Relaxed point defects in Ca4GeSi3 (Pmm2)

Each is one defect in a periodic cell, named by the atoms that it adds and removes. Nearby atoms may have rearranged, and its site needn't be the most stable one. Unless it was free, the lattice is the bulk crystal's, which may come from another functional.

One Ca vacancy (Ca23Ge6Si18), relaxed in r2SCAN:
47
Lattice="9.0964 3.9254 0 -4.5482 0 10.7171 4.5482 -7.8507 10.7171" pbc="T T T"
Si 2.277 0.005 2.202
Ca 4.536 1.961 2.981
Ca 9.114 1.969 2.964
Ca 6.835 -0.006 5.35
Ca 2.281 0.074 5.456
Si 0.009 -1.956 6.07
Si 4.554 -1.962 6.066
Si 4.604 1.961 6.082
Ge 4.534 -3.925 7.607
Ge 0.002 0.011 7.597
Ge 4.571 0.001 7.601
Ge 9.115 -0.001 7.604
Ca 6.823 -1.966 8.319
Ca 11.365 -2.002 8.315
Ca 2.28 -1.924 8.313
Ca 6.842 1.971 8.304
Ca 9.152 -3.977 10.697
Ca 0.003 -3.925 10.726
Ca 4.547 -3.928 10.73
Ca 0.059 0.053 10.697
Ca 4.492 0.052 10.692
Ca 4.49 3.879 10.697
Si 6.824 -5.893 11.446
Si -2.279 -1.952 11.444
Si 6.821 -1.967 11.447
Si 2.272 -5.898 11.473
Si 2.273 -1.952 11.47
Si 2.272 1.964 11.583
Si 2.277 -3.924 12.911
Si 6.83 -3.931 12.921
Si 6.818 0.002 12.902
Si 11.374 -3.901 12.989
Si 2.277 -0.025 12.986
Ca 4.562 -5.888 13.687
Ca -0.015 -1.957 13.671
Ca 4.564 -1.967 13.672
Ca 9.081 -1.966 13.671
Ca 2.275 -7.842 16.075
Ca 2.264 -3.926 16.055
Ca 6.822 0 16.059
Ca 6.818 -3.998 16.175
Si -0.013 -5.889 16.787
Si 4.493 -5.882 16.798
Si 4.541 -1.971 16.785
Ge 4.533 -3.929 18.322
Ge 9.101 -3.932 18.314
Ca 2.257 -5.893 19.025

One Ge vacancy (Ca24Ge5Si18), relaxed in r2SCAN:
47
Lattice="9.0964 3.9254 0 -4.5482 0 10.7171 4.5482 -7.8507 10.7171" pbc="T T T"
Ca 0.018 0.003 0.013
Si 2.276 -0.001 2.212
Ca 9.097 1.944 2.98
Ca 4.549 1.973 2.98
Ca -2.199 -0.004 5.39
Ca 2.199 0.003 5.391
Ca 6.856 0.018 5.354
Ca 11.33 0.009 5.355
Si 4.558 -1.963 6.059
Si 4.549 1.964 6.056
Si 0.004 -1.966 6.151
Ge 4.549 -3.927 7.61
Ge 4.486 -0.004 7.617
Ge 9.089 -0.025 7.626
Ca 2.251 -2.009 8.299
Ca 6.811 -1.962 8.313
Ca 11.379 -1.966 8.317
Ca 6.819 1.91 8.304
Ca 2.279 2.017 8.306
Ca 4.548 -3.926 10.736
Ca 9.099 -3.918 10.739
Ca 4.532 -0.002 10.721
Ca 9.095 -0.009 10.736
Ca -0.005 0.001 10.802
Si -2.271 -1.96 11.448
Si 2.263 -1.959 11.438
Si 2.274 1.962 11.45
Si 2.283 -5.89 11.47
Si 6.831 -5.892 11.452
Si 6.819 -1.962 11.456
Si 2.267 -3.922 12.921
Si 6.827 -3.919 12.921
Si 11.371 -3.926 12.936
Si 2.264 -0.004 12.912
Si 6.822 -0.007 12.92
Ca 4.548 -5.871 13.702
Ca -0.005 -1.972 13.695
Ca 4.547 -1.962 13.676
Ca 9.097 -1.966 13.69
Ca 2.314 -3.944 16.076
Ca 6.786 -3.941 16.071
Si -0.014 -5.892 16.778
Si 4.546 -1.964 16.846
Si 4.545 -5.89 16.877
Ge 4.556 -3.902 18.345
Ge 9.159 -3.922 18.339
Ca 2.292 -5.845 19.025

One Si vacancy (Ca24Ge6Si17), relaxed in r2SCAN:
47
Lattice="9.0964 3.9254 0 -4.5482 0 10.7171 4.5482 -7.8507 10.7171" pbc="T T T"
Si 2.264 0.004 2.22
Ca 4.528 1.958 2.962
Ca 9.093 1.953 2.955
Ca 2.272 -0.056 5.357
Ca 6.816 0.003 5.352
Ca 6.798 3.858 5.358
Si -0.009 -1.982 6.072
Si 4.548 -1.961 6.083
Si 4.483 1.955 6.07
Ge 0.003 0.027 7.489
Ge 4.537 -3.925 7.635
Ge 4.563 0.004 7.633
Ge 9.099 0.002 7.565
Ca 6.867 -1.976 8.315
Ca 11.334 -1.984 8.315
Ca 2.229 -1.94 8.31
Ca 2.198 1.966 8.279
Ca 6.861 1.982 8.315
Ca 0.002 -3.926 10.736
Ca 4.552 -3.916 10.714
Ca 9.095 -3.909 10.706
Ca 0 -0.013 10.701
Ca 4.549 0.003 10.719
Ca 4.548 3.915 10.712
Si 2.285 -5.886 11.477
Si 6.819 -5.886 11.46
Si -2.279 -1.968 11.467
Si 2.282 -1.964 11.468
Si 6.822 -1.956 11.47
Si 2.274 1.964 11.453
Si 6.819 -3.928 12.942
Si 11.371 -3.925 12.94
Si 2.265 0.003 12.919
Si 6.826 0 12.934
Si 2.287 -3.93 12.95
Ca 4.553 -5.889 13.6
Ca 0 -1.961 13.672
Ca 4.549 -1.952 13.675
Ca 9.115 -1.96 13.689
Ca -2.266 -3.925 16.074
Ca 2.281 -3.867 16.083
Ca 6.844 -3.86 16.079
Si 0.064 -5.88 16.792
Si 4.556 -1.942 16.793
Ge 4.545 -3.943 18.221
Ge 9.097 -3.927 18.351
Ca 2.349 -5.891 18.994
